Relaxed structures: In0.4375Ga0.5625As/In0.375Al0.625P on In0.375Ga0.625As(001)

Each layer is strained to the substrate's lattice, and an alloy is one quasirandom cell.

A superlattice of the two layers (Al15As24Ga14In19P24), relaxed in r2SCAN:
96
Lattice="8.2222 0 0 0 8.2222 0 0 0 33.803" pbc="T T T"
In 8.198 4.176 0.749
In 8.2 8.155 0.744
Ga 4.123 4.165 0.759
Ga 4.124 8.167 0.779
As 2.152 4.22 2.191
As 2.138 8.116 2.216
As 6.058 4.135 2.262
As 6.076 8.203 2.287
Ga 6.109 2.075 3.645
In 2.095 2.072 3.673
Ga 2.106 6.152 3.669
Ga 6.116 6.153 3.67
As 8.219 6.088 4.981
As 8.102 2.151 5.075
As 4.115 6.167 5.111
As 4.219 2.053 5.202
Ga 4.14 4.142 6.524
Ga 8.175 4.154 6.504
Ga 4.151 8.19 6.532
In 8.184 8.198 6.531
As 2.057 4.114 7.839
As 2.165 0.005 7.933
As 6.146 4.219 7.96
As 6.057 8.124 8.052
In 2.127 2.085 9.489
In 6.111 2.083 9.495
In 2.115 6.144 9.489
Ga 6.11 6.15 9.49
As 8.117 6.163 10.869
As 0.009 2.057 10.978
As 4.222 6.149 11.079
As 4.12 2.064 11.19
Ga 4.155 4.136 12.525
In 8.183 4.143 12.509
Ga 4.156 8.189 12.524
In 8.186 8.188 12.502
As 2.159 4.212 13.924
As 2.15 8.12 13.938
As 6.08 0.011 14.065
As 6.066 4.098 14.054
In 2.109 2.064 15.418
Ga 2.115 6.157 15.392
Ga 6.115 6.157 15.41
Ga 6.108 2.063 15.475
As 0.007 6.077 16.694
As 4.11 6.171 16.849
As 8.139 2.14 16.86
As 4.19 2.045 17.015
Al 8.209 4.171 18.239
Al 4.125 4.166 18.279
Al 4.125 8.16 18.31
In 8.21 8.158 18.278
P 2.05 4.222 19.517
P 6.174 4.242 19.546
P 2.163 8.112 19.651
P 6.06 8.099 19.68
In 2.09 2.093 20.961
In 6.134 2.095 20.964
Al 2.085 6.128 20.978
Al 6.14 6.13 21.009
P 0.008 6.159 22.223
P 4.106 6.044 22.334
P 0.002 2.051 22.376
P 4.111 2.161 22.489
In 0.004 4.142 23.796
Al 4.11 4.134 23.796
In 0.004 8.18 23.793
In 4.11 8.182 23.797
P 2.166 4.119 25.187
P 6.059 4.121 25.184
P 2.054 8.215 25.304
P 6.171 8.214 25.3
Al 2.085 2.09 26.503
Al 6.139 2.09 26.503
Al 2.084 6.134 26.491
Al 6.139 6.134 26.491
P 0.002 2.172 27.74
P 0.001 6.045 27.689
P 4.11 2.059 27.833
P 4.111 6.163 27.783
Al 0.002 4.14 29.11
Al 4.11 4.141 29.087
In 0.003 8.193 29.086
Al 4.11 8.191 29.083
P 2.077 4.207 30.38
P 6.146 4.203 30.369
P 6.051 8.132 30.442
P 2.173 8.128 30.453
In 2.116 2.073 31.812
In 6.106 2.073 31.806
Al 2.107 6.152 31.787
Al 6.12 6.153 31.763
P 8.21 6.166 32.954
P 8.22 2.055 33.182
P 4.13 6.154 33.164
P 4.112 2.061 33.386
